Relaxed structures from a DFT study of the reaction ZnEt2 → ZnEt* + Et* (dissociative adsorption) on bare Rh(111)

They can include metastable forms and reference structures, such as a clean host or a free molecule. Learned potentials proposed many of the starting structures, and made any amorphous part.

A slab (C4H10Rh64Zn, net moment 1.2 μB), relaxed in r2SCAN+rVV10 with the first 32 atoms held:
79
Lattice="10.7142 0 0 -5.3571 9.2788 0 0 0 25" pbc="T T F"
Rh 0 1.546 6
Rh 2.679 1.546 6
Rh 5.357 1.546 6
Rh 8.036 1.546 6
Rh -1.339 3.866 6
Rh 1.339 3.866 6
Rh 4.018 3.866 6
Rh 6.696 3.866 6
Rh -2.679 6.186 6
Rh 0 6.186 6
Rh 2.679 6.186 6
Rh 5.357 6.186 6
Rh -4.018 8.506 6
Rh -1.339 8.506 6
Rh 1.339 8.506 6
Rh 4.018 8.506 6
Rh 1.339 0.773 8.187
Rh 4.018 0.773 8.187
Rh 6.696 0.773 8.187
Rh 9.375 0.773 8.187
Rh 0 3.093 8.187
Rh 2.679 3.093 8.187
Rh 5.357 3.093 8.187
Rh 8.036 3.093 8.187
Rh -1.339 5.413 8.187
Rh 1.339 5.413 8.187
Rh 4.018 5.413 8.187
Rh 6.696 5.413 8.187
Rh -2.679 7.732 8.187
Rh 0 7.732 8.187
Rh 2.679 7.732 8.187
Rh 5.357 7.732 8.187
Rh 0.002 0.004 10.335
Rh 5.355 0.01 10.34
Rh 8.036 0.001 10.34
Rh -1.337 2.32 10.344
Rh 1.343 2.321 10.336
Rh 4.019 2.329 10.348
Rh 6.692 2.322 10.343
Rh 0.005 4.639 10.345
Rh 2.686 4.635 10.347
Rh -1.341 6.958 10.335
Rh 1.342 6.955 10.342
Rh 4.019 6.956 10.335
Rh 6.698 6.954 10.339
Rh 2.682 0.005 10.352
Rh 5.347 4.634 10.351
Rh 8.027 4.638 10.357
Rh 0.001 1.547 12.503
Rh 5.36 1.534 12.497
Rh 8.045 1.541 12.494
Rh 2.676 1.565 12.513
Rh -1.328 3.867 12.503
Rh 1.346 3.863 12.497
Rh 6.706 3.871 12.517
Rh -2.669 6.192 12.504
Rh 0.002 6.187 12.501
Rh 2.68 6.19 12.491
Rh 5.362 6.204 12.491
Rh -4.037 8.496 12.513
Rh -1.315 8.487 12.511
Rh 1.341 8.503 12.501
Rh 4.02 8.508 12.497
Rh 4.031 3.868 12.632
Zn -2.682 9.26 14.553
H 6.438 3.936 14.748
C 4.246 3.95 14.696
H 5.682 2.344 15.029
H 4.102 5 14.971
H 3.4 3.369 15.076
C 5.565 3.42 15.205
H 5.677 3.588 16.286
C -2.634 9.204 16.511
H 4.86 0.301 16.741
H -2.609 8.141 16.768
H 1.767 0.325 16.86
H 3.863 1.743 16.89
C 3.904 0.675 17.114
H 3.922 0.576 18.205

A slab (C4H10Rh64Zn, net moment 1.2 μB), relaxed in r2SCAN+rVV10 with the first 32 atoms held:
79
Lattice="10.7142 0 0 -5.3571 9.2788 0 0 0 25" pbc="T T F"
Rh 0 1.546 6
Rh 2.679 1.546 6
Rh 5.357 1.546 6
Rh 8.036 1.546 6
Rh -1.339 3.866 6
Rh 1.339 3.866 6
Rh 4.018 3.866 6
Rh 6.696 3.866 6
Rh -2.679 6.186 6
Rh 0 6.186 6
Rh 2.679 6.186 6
Rh 5.357 6.186 6
Rh -4.018 8.506 6
Rh -1.339 8.506 6
Rh 1.339 8.506 6
Rh 4.018 8.506 6
Rh 1.339 0.773 8.187
Rh 4.018 0.773 8.187
Rh 6.696 0.773 8.187
Rh 9.375 0.773 8.187
Rh 0 3.093 8.187
Rh 2.679 3.093 8.187
Rh 5.357 3.093 8.187
Rh 8.036 3.093 8.187
Rh -1.339 5.413 8.187
Rh 1.339 5.413 8.187
Rh 4.018 5.413 8.187
Rh 6.696 5.413 8.187
Rh -2.679 7.732 8.187
Rh 0 7.732 8.187
Rh 2.679 7.732 8.187
Rh 5.357 7.732 8.187
Rh 0.001 0.003 10.337
Rh 5.355 0.009 10.339
Rh 8.035 0.001 10.343
Rh -1.34 2.321 10.344
Rh 1.341 2.322 10.336
Rh 4.019 2.329 10.345
Rh 6.69 2.323 10.344
Rh 0.003 4.641 10.345
Rh 2.687 4.634 10.347
Rh 8.031 4.642 10.349
Rh -1.342 6.96 10.334
Rh 1.344 6.955 10.349
Rh 4.017 6.954 10.342
Rh 6.696 6.954 10.337
Rh 2.684 0.005 10.351
Rh 5.347 4.635 10.352
Rh -0.004 1.545 12.503
Rh 5.359 1.55 12.501
Rh 8.037 1.546 12.501
Rh 2.676 1.571 12.501
Rh -1.34 3.868 12.504
Rh 1.328 3.859 12.493
Rh 6.702 3.866 12.499
Rh -2.675 6.189 12.506
Rh -0.009 6.192 12.499
Rh 2.677 6.193 12.511
Rh 5.369 6.196 12.492
Rh -4.04 8.496 12.507
Rh -1.317 8.493 12.518
Rh 1.334 8.512 12.502
Rh 4.021 8.513 12.498
Rh 4.013 3.876 12.631
Zn -2.624 9.229 14.544
C 3.982 4.052 14.703
H 2.977 5.995 14.808
H 4.983 4.397 14.983
H 1.899 4.596 15.041
H 3.851 3.028 15.066
C 2.909 4.974 15.236
H 0.156 0.859 15.849
H 1.22 2.255 15.841
H 3.004 5.108 16.323
C 2.221 0.393 16.383
C 1.008 1.317 16.361
H 3.081 0.857 16.874
H -3.349 8.733 16.9
H 0.678 1.573 17.375

A slab (C4H10Rh64Zn, net moment 1.1 μB), relaxed in r2SCAN+rVV10 with the first 32 atoms held:
79
Lattice="10.7142 0 0 -5.3571 9.2788 0 0 0 25" pbc="T T F"
Rh 0 1.546 6
Rh 2.679 1.546 6
Rh 5.357 1.546 6
Rh 8.036 1.546 6
Rh -1.339 3.866 6
Rh 1.339 3.866 6
Rh 4.018 3.866 6
Rh 6.696 3.866 6
Rh -2.679 6.186 6
Rh 0 6.186 6
Rh 2.679 6.186 6
Rh 5.357 6.186 6
Rh -4.018 8.506 6
Rh -1.339 8.506 6
Rh 1.339 8.506 6
Rh 4.018 8.506 6
Rh 1.339 0.773 8.187
Rh 4.018 0.773 8.187
Rh 6.696 0.773 8.187
Rh 9.375 0.773 8.187
Rh 0 3.093 8.187
Rh 2.679 3.093 8.187
Rh 5.357 3.093 8.187
Rh 8.036 3.093 8.187
Rh -1.339 5.413 8.187
Rh 1.339 5.413 8.187
Rh 4.018 5.413 8.187
Rh 6.696 5.413 8.187
Rh -2.679 7.732 8.187
Rh 0 7.732 8.187
Rh 2.679 7.732 8.187
Rh 5.357 7.732 8.187
Rh -0.001 0 10.342
Rh 2.683 0.005 10.346
Rh 5.356 0.006 10.344
Rh 8.033 0.001 10.341
Rh -1.337 2.322 10.333
Rh 1.344 2.323 10.34
Rh 4.018 2.329 10.343
Rh 6.692 2.32 10.34
Rh 0.006 4.64 10.345
Rh 8.029 4.639 10.345
Rh -1.339 6.962 10.342
Rh 1.344 6.951 10.336
Rh 4.017 6.958 10.339
Rh 6.69 6.954 10.349
Rh 2.689 4.634 10.35
Rh 5.348 4.632 10.353
Rh 0 1.548 12.497
Rh 2.678 1.549 12.496
Rh 5.348 1.554 12.51
Rh 8.055 1.559 12.505
Rh -1.339 3.868 12.502
Rh 1.332 3.865 12.496
Rh 6.708 3.863 12.501
Rh -2.672 6.19 12.501
Rh -0.006 6.19 12.5
Rh 2.668 6.195 12.493
Rh 5.365 6.194 12.507
Rh -4.014 8.511 12.501
Rh -1.339 8.507 12.511
Rh 1.336 8.49 12.512
Rh 4.018 8.517 12.5
Rh 4.018 3.882 12.628
Zn 6.719 0.736 14.561
C 4.053 4.015 14.698
H 5.079 5.939 14.864
H 4.904 3.392 14.991
H 3.132 3.531 15.036
H 3.31 6.043 15.009
C 4.181 5.418 15.245
H 4.284 5.407 16.339
C 6.919 0.862 16.506
H 7.19 3.029 16.573
H 7.959 0.573 16.688
H 6.281 0.094 16.953
H 5.561 2.498 16.981
C 6.619 2.244 17.075
H 6.868 2.296 18.141

A slab (C4H10Rh64Zn, net moment 1.1 μB), relaxed in r2SCAN+rVV10 with the first 32 atoms held:
79
Lattice="10.7142 0 0 -5.3571 9.2788 0 0 0 25" pbc="T T F"
Rh 0 1.546 6
Rh 2.679 1.546 6
Rh 5.357 1.546 6
Rh 8.036 1.546 6
Rh -1.339 3.866 6
Rh 1.339 3.866 6
Rh 4.018 3.866 6
Rh 6.696 3.866 6
Rh -2.679 6.186 6
Rh 0 6.186 6
Rh 2.679 6.186 6
Rh 5.357 6.186 6
Rh -4.018 8.506 6
Rh -1.339 8.506 6
Rh 1.339 8.506 6
Rh 4.018 8.506 6
Rh 1.339 0.773 8.187
Rh 4.018 0.773 8.187
Rh 6.696 0.773 8.187
Rh 9.375 0.773 8.187
Rh 0 3.093 8.187
Rh 2.679 3.093 8.187
Rh 5.357 3.093 8.187
Rh 8.036 3.093 8.187
Rh -1.339 5.413 8.187
Rh 1.339 5.413 8.187
Rh 4.018 5.413 8.187
Rh 6.696 5.413 8.187
Rh -2.679 7.732 8.187
Rh 0 7.732 8.187
Rh 2.679 7.732 8.187
Rh 5.357 7.732 8.187
Rh 2.683 0.005 10.346
Rh 5.356 0.005 10.346
Rh 8.032 0 10.342
Rh 10.712 0 10.343
Rh -1.337 2.323 10.332
Rh 1.343 2.323 10.338
Rh 4.016 2.329 10.341
Rh 6.691 2.321 10.338
Rh 0.006 4.641 10.347
Rh 8.029 4.639 10.345
Rh -1.339 6.962 10.342
Rh 1.345 6.951 10.34
Rh 4.017 6.958 10.34
Rh 6.691 6.954 10.347
Rh 2.689 4.635 10.353
Rh 5.348 4.633 10.352
Rh 0 1.548 12.496
Rh 2.675 1.547 12.494
Rh 5.34 1.557 12.502
Rh 8.056 1.557 12.496
Rh -1.341 3.869 12.503
Rh 1.33 3.865 12.495
Rh 6.702 3.864 12.503
Rh -2.674 6.189 12.501
Rh -0.007 6.192 12.502
Rh 2.671 6.196 12.5
Rh 5.365 6.192 12.498
Rh -4.016 8.508 12.502
Rh -1.34 8.506 12.512
Rh 1.335 8.495 12.524
Rh 4.018 8.515 12.503
Rh 4.015 3.878 12.636
Zn 6.706 0.749 14.551
C 3.952 3.967 14.71
H 3.09 5.958 14.947
H 3.047 3.421 14.999
H 4.823 3.391 15.04
H 4.866 5.926 14.996
C 3.96 5.368 15.276
H 7.138 3.47 15.834
H 8.627 2.58 16.094
C 6.83 1.38 16.401
H 3.926 5.347 16.375
C 7.601 2.696 16.454
H 5.81 1.491 16.778
H 7.318 0.6 16.991
H 7.654 3.089 17.475
